Relaxed crystal structures

EuZnBi2 (I4/mmm), relaxed in r2SCAN+rVV10:
{"group": "I4/mmm", "cell": {"a": 4.552, "c": 21.195}, "sites": [["Eu", "4e", 0, 0, 0.122], ["Zn", "4d", 0, 0.5, 0.25], ["Bi", "4c", 0, 0.5, 0], ["Bi", "4e", 0, 0, 0.3321]]}

KZnBi2 (I4/mmm), relaxed in r2SCAN+rVV10:
{"group": "I4/mmm", "cell": {"a": 4.385, "c": 26.964}, "sites": [["K", "4e", 0, 0, 0.1157], ["Zn", "4d", 0, 0.5, 0.25], ["Bi", "4c", 0, 0.5, 0], ["Bi", "4e", 0, 0, 0.3154]]}

Pd2CuZn (I4/mmm), relaxed in r2SCAN+rVV10:
{"group": "I4/mmm", "cell": {"a": 4.224, "c": 11.947}, "sites": [["Cu", "4e", 0, 0, 0.1238], ["Pd", "4d", 0, 0.5, 0.25], ["Pd", "4c", 0, 0.5, 0], ["Zn", "4e", 0, 0, 0.3734]]}

PdPtCuZn (I4/mmm), relaxed in r2SCAN+rVV10:
{"group": "I4/mmm", "cell": {"a": 4.231, "c": 11.989}, "sites": [["Cu", "4e", 0, 0, 0.1235], ["Pt", "4d", 0, 0.5, 0.25], ["Pd", "4c", 0, 0.5, 0], ["Zn", "4e", 0, 0, 0.3745]]}

Pt2CuZn (I4/mmm), relaxed in r2SCAN+rVV10:
{"group": "I4/mmm", "cell": {"a": 3.973, "c": 13.795}, "sites": [["Cu", "4e", 0, 0, 0.1248], ["Pt", "4d", 0, 0.5, 0.25], ["Pt", "4c", 0, 0.5, 0], ["Zn", "4e", 0, 0, 0.3749]]}

LiPt2Zn (I4/mmm), relaxed in r2SCAN:
{"group": "I4/mmm", "cell": {"a": 3.961, "c": 13.905}, "sites": [["Li", "4e", 0, 0, 0.1238], ["Pt", "4d", 0, 0.5, 0.25], ["Pt", "4c", 0, 0.5, 0], ["Zn", "4e", 0, 0, 0.3737]]}

LiPt2Zn (I4/mmm), relaxed in r2SCAN+rVV10:
{"group": "I4/mmm", "cell": {"a": 3.952, "c": 13.777}, "sites": [["Li", "4e", 0, 0, 0.1238], ["Pt", "4d", 0, 0.5, 0.25], ["Pt", "4c", 0, 0.5, 0], ["Zn", "4e", 0, 0, 0.3738]]}

LiPdPtZn (I4/mmm), relaxed in r2SCAN+rVV10:
{"group": "I4/mmm", "cell": {"a": 4.209, "c": 11.911}, "sites": [["Li", "4e", 0, 0, 0.1248], ["Pt", "4d", 0, 0.5, 0.25], ["Pd", "4c", 0, 0.5, 0], ["Zn", "4e", 0, 0, 0.3735]]}

LiPtAuZn (I4/mmm), relaxed in r2SCAN+rVV10:
{"group": "I4/mmm", "cell": {"a": 4, "c": 14.156}, "sites": [["Li", "4e", 0, 0, 0.1308], ["Pt", "4d", 0, 0.5, 0.25], ["Au", "4c", 0, 0.5, 0], ["Zn", "4e", 0, 0, 0.3666]]}

LiPdAuZn (I4/mmm), relaxed in r2SCAN+rVV10:
{"group": "I4/mmm", "cell": {"a": 4.441, "c": 11.407}, "sites": [["Li", "4e", 0, 0, 0.1276], ["Pd", "4d", 0, 0.5, 0.25], ["Au", "4c", 0, 0.5, 0], ["Zn", "4e", 0, 0, 0.3676]]}

LiIrPtZn (I4/mmm), relaxed in r2SCAN+rVV10:
{"group": "I4/mmm", "cell": {"a": 3.809, "c": 14.817}, "sites": [["Li", "4e", 0, 0, 0.1221], ["Ir", "4d", 0, 0.5, 0.25], ["Pt", "4c", 0, 0.5, 0], ["Zn", "4e", 0, 0, 0.3745]]}

Ni2CuZn (I4/mmm), relaxed in r2SCAN+rVV10:
{"group": "I4/mmm", "cell": {"a": 3.645, "c": 13.339}, "sites": [["Cu", "4e", 0, 0, 0.1251], ["Ni", "4d", 0, 0.5, 0.25], ["Ni", "4c", 0, 0.5, 0], ["Zn", "4e", 0, 0, 0.375]]}
